Relaxed structures: R-3m TlErS2(0001) on P63/mmc WSe2(0001)

6 cells of TlErS2(0001) on 8 of WSe2(0001), with [1-100] along [11-20]; the film is strained by −3.4% and −3.4% in the plane and +2.7% along its normal. The learned potential PET-MAD placed the film on the substrate, for up to three pairs of terminations. DFT then relaxed up to 6 Å on each side of the interface, with the rest of the substrate held and the rest of the film rigid, and the same atoms of each slab alone.

The interface (18 Er, 36 S, 64 Se, 18 Tl and 32 W atoms), relaxed in r2SCAN+rVV10:
168
Lattice="6.5986 0 0 0 11.4292 0 0 0 64" pbc="T T F"
Se 1.656 0.946 7.569
Se 4.955 0.946 7.569
Se 0.006 3.803 7.569
Se 3.306 3.803 7.569
Se 1.656 6.66 7.569
Se 4.955 6.66 7.569
Se 0.006 9.518 7.569
Se 3.306 9.518 7.569
W 0.004 1.898 9.233
W 3.303 1.898 9.233
W 1.653 4.755 9.233
W 4.953 4.755 9.233
W 0.004 7.613 9.233
W 3.303 7.613 9.233
W 1.653 10.47 9.233
W 4.953 10.47 9.233
Se 1.653 0.945 10.893
Se 4.953 0.945 10.893
Se 0.004 3.803 10.893
Se 3.303 3.803 10.893
Se 1.653 6.66 10.893
Se 4.953 6.66 10.893
Se 0.004 9.517 10.893
Se 3.303 9.517 10.893
Se 0 1.905 14.209
Se 3.299 1.905 14.209
Se 1.65 4.762 14.209
Se 4.949 4.762 14.209
Se 0 7.619 14.209
Se 3.299 7.619 14.209
Se 1.65 10.477 14.209
Se 4.949 10.477 14.209
W 1.65 0.952 15.876
W 4.949 0.952 15.876
W 0 3.81 15.876
W 3.299 3.81 15.876
W 1.65 6.667 15.876
W 4.949 6.667 15.876
W 0 9.524 15.876
W 3.299 9.524 15.876
Se 0 1.905 17.542
Se 3.299 1.905 17.542
Se 1.65 4.762 17.542
Se 4.949 4.762 17.542
Se 0 7.619 17.542
Se 3.299 7.619 17.542
Se 1.65 10.477 17.542
Se 4.949 10.477 17.542
Se 1.65 0.952 20.751
Se 4.949 0.952 20.751
Se 0 3.81 20.751
Se 3.299 3.81 20.751
Se 1.65 6.667 20.751
Se 4.949 6.667 20.751
Se 0 9.524 20.751
Se 3.299 9.524 20.751
W 0 1.905 22.417
W 3.299 1.905 22.417
W 1.65 4.762 22.417
W 4.949 4.762 22.417
W 0 7.619 22.417
W 3.299 7.619 22.417
W 1.65 10.477 22.417
W 4.949 10.477 22.417
Se 1.65 0.952 24.084
Se 4.949 0.952 24.084
Se 0 3.81 24.084
Se 3.299 3.81 24.084
Se 1.65 6.667 24.084
Se 4.949 6.667 24.084
Se 0 9.524 24.084
Se 3.299 9.524 24.084
Se 3.291 1.89 27.366
Se 6.586 1.892 27.368
Se 1.644 4.756 27.373
Se 4.942 4.759 27.371
Se 3.29 7.609 27.385
Se 6.591 7.609 27.387
Se 1.643 10.461 27.382
Se 4.942 10.456 27.381
W 1.641 0.946 29.037
W 4.935 0.936 29.036
W 3.297 3.794 29.033
W 6.588 3.8 29.033
W 1.643 6.655 29.052
W 4.939 6.655 29.05
W 3.294 9.511 29.052
W 6.591 9.514 29.054
Se 3.291 1.895 30.706
Se 6.581 1.896 30.691
Se 1.647 4.736 30.695
Se 4.942 4.745 30.711
Se 3.29 7.606 30.724
Se 6.589 7.605 30.719
Se 1.645 10.478 30.708
Se 4.942 10.469 30.721
Tl 1.054 1.728 34.145
Tl 0.966 9.331 34.145
Tl 0.964 5.58 34.154
S 5.49 1.735 36.044
S 2.175 3.652 36.018
S 2.171 7.453 36.038
S 2.177 11.247 36.023
S 5.473 5.551 36.072
S 5.475 9.35 36.069
Er 3.298 1.736 37.556
Er 6.569 3.638 37.577
Er 3.29 5.545 37.579
Er 6.567 7.451 37.595
Er 3.293 9.355 37.58
Er 6.569 11.262 37.578
S 1.103 1.736 39.106
S 4.365 3.635 39.107
S 1.094 5.541 39.12
S 4.361 7.45 39.121
S 1.094 9.359 39.121
S 4.365 11.266 39.108
Tl 5.483 1.735 41.395
Tl 2.183 3.64 41.395
Tl 5.483 5.545 41.395
Tl 2.183 7.449 41.395
Tl 5.483 9.354 41.395
Tl 2.183 11.259 41.395
S 3.282 1.734 43.692
S 6.581 3.639 43.692
S 3.282 5.544 43.692
S 6.581 7.449 43.692
S 3.282 9.354 43.692
S 6.581 11.259 43.692
Er 1.084 1.734 45.231
Er 4.383 3.639 45.231
Er 1.084 5.544 45.231
Er 4.383 7.449 45.231
Er 1.084 9.354 45.231
Er 4.383 11.259 45.231
S 5.482 1.735 46.771
S 2.183 3.64 46.771
S 5.482 5.545 46.771
S 2.183 7.449 46.771
S 5.482 9.354 46.771
S 2.183 11.259 46.771
Tl 3.283 1.735 49.067
Tl 6.582 3.64 49.067
Tl 3.283 5.545 49.067
Tl 6.582 7.449 49.067
Tl 3.283 9.354 49.067
Tl 6.582 11.259 49.067
S 1.056 1.737 51.337
S 4.402 3.641 51.344
S 1.056 5.547 51.337
S 4.402 7.451 51.344
S 1.056 9.356 51.337
S 4.402 11.261 51.344
Er 5.466 1.734 52.935
Er 2.195 3.639 52.897
Er 5.466 5.544 52.935
Er 2.195 7.449 52.897
Er 5.466 9.354 52.935
Er 2.195 11.259 52.897
S 3.272 1.738 54.464
S 6.595 3.64 54.51
S 3.272 5.547 54.464
S 6.595 7.449 54.51
S 3.272 9.357 54.464
S 6.595 11.259 54.51
Tl 1.178 1.734 56.4
Tl 1.178 5.544 56.4
Tl 1.178 9.354 56.4

The strained slab of R-3m TlErS2(0001) alone (18 Er, 36 S and 18 Tl atoms), relaxed in r2SCAN+rVV10:
72
Lattice="6.5986 0 0 0 11.4292 0 0 0 35.84" pbc="T T F"
Tl 0.993 1.732 6.83
Tl 0.993 5.541 6.83
Tl 0.993 9.351 6.83
S 5.486 1.731 8.745
S 2.172 3.636 8.703
S 5.486 5.541 8.745
S 2.172 7.446 8.703
S 5.486 9.351 8.745
S 2.172 11.256 8.703
Er 3.296 1.731 10.248
Er 3.296 5.541 10.248
Er 3.296 9.351 10.248
Er 6.571 3.636 10.268
Er 6.571 7.446 10.268
Er 6.571 11.256 10.268
S 1.102 1.731 11.798
S 4.363 3.636 11.79
S 1.102 5.541 11.798
S 4.363 7.446 11.79
S 1.102 9.351 11.798
S 4.363 11.256 11.79
Tl 5.482 1.731 14.083
Tl 2.183 3.636 14.083
Tl 5.482 5.541 14.083
Tl 2.183 7.446 14.083
Tl 5.482 9.351 14.083
Tl 2.183 11.255 14.083
S 3.281 1.731 16.38
S 6.58 3.636 16.38
S 3.281 5.54 16.38
S 6.58 7.445 16.38
S 3.281 9.35 16.38
S 6.58 11.255 16.38
Er 1.083 1.731 17.919
Er 4.382 3.636 17.919
Er 1.083 5.54 17.919
Er 4.382 7.445 17.919
Er 1.083 9.35 17.919
Er 4.382 11.255 17.919
S 5.481 1.731 19.459
S 2.182 3.636 19.459
S 5.481 5.541 19.459
S 2.182 7.446 19.459
S 5.481 9.351 19.459
S 2.182 11.255 19.459
Tl 3.282 1.731 21.755
Tl 6.582 3.636 21.755
Tl 3.282 5.541 21.755
Tl 6.582 7.446 21.755
Tl 3.282 9.351 21.755
Tl 6.582 11.255 21.755
S 1.055 1.733 24.025
S 4.401 3.638 24.032
S 1.055 5.543 24.025
S 4.401 7.447 24.032
S 1.055 9.353 24.025
S 4.401 11.257 24.032
Er 5.465 1.73 25.623
Er 2.194 3.636 25.585
Er 5.465 5.54 25.623
Er 2.194 7.445 25.585
Er 5.465 9.35 25.623
Er 2.194 11.255 25.585
S 3.271 1.734 27.152
S 6.594 3.636 27.197
S 3.271 5.543 27.152
S 6.594 7.446 27.197
S 3.271 9.353 27.152
S 6.594 11.255 27.197
Tl 1.177 1.73 29.087
Tl 1.177 5.54 29.087
Tl 1.177 9.35 29.087
